Relaxed surfaces of CsCu6P2 (P4/mmm)

Miller indices refer to the conventional cell with roughly a = 4.1 Å, c = 9.5 Å. A slab's termination, or an adsorbate's site, needn't be the most stable one. Unless it was free, the lattice is the bulk crystal's, which may come from another functional.

A (001) slab (4 Cs, 24 Cu and 8 P atoms), relaxed in r2SCAN:
36
Lattice="5.7967 0 0 0 5.7967 0 0 0 35.5421" pbc="T T F"
Cs 0 0 8.591
P 2.898 0 10.591
P 0 2.898 10.591
Cu 1.547 1.547 11.54
Cu 4.25 1.547 11.54
Cu 1.547 4.25 11.54
Cu 4.25 4.25 11.54
Cu 0 0 12.829
Cu 2.898 0 12.994
Cu 0 2.898 12.994
Cu 2.898 2.898 13.165
Cu 1.373 1.373 14.45
Cu 4.424 1.373 14.45
Cu 1.373 4.424 14.45
Cu 4.424 4.424 14.45
P 2.898 0 15.398
P 0 2.898 15.398
Cs 0 0 17.771
Cs 2.898 2.898 17.771
P 2.898 0 20.145
P 0 2.898 20.145
Cu 1.373 1.373 21.092
Cu 4.424 1.373 21.092
Cu 1.373 4.424 21.092
Cu 4.424 4.424 21.092
Cu 2.898 2.898 22.377
Cu 2.898 0 22.548
Cu 0 2.898 22.548
Cu 0 0 22.714
Cu 1.547 1.547 24.002
Cu 4.25 1.547 24.002
Cu 1.547 4.25 24.002
Cu 4.25 4.25 24.002
P 2.898 0 24.951
P 0 2.898 24.951
Cs 0 0 26.951

A (001) slab with Cs beyond the crystal's formula (2 Cs, 6 Cu and 2 P atoms), relaxed in r2SCAN:
10
Lattice="4.0989 0 0 0 4.0989 0 0 0 25.9611" pbc="T T F"
Cs 0 0 8.525
P 2.049 2.049 10.513
Cu 2.049 0 11.534
Cu 0 2.049 11.534
Cu 0 0 12.981
Cu 2.049 2.049 12.981
Cu 2.049 0 14.427
Cu 0 2.049 14.427
P 2.049 2.049 15.448
Cs 0 0 17.436
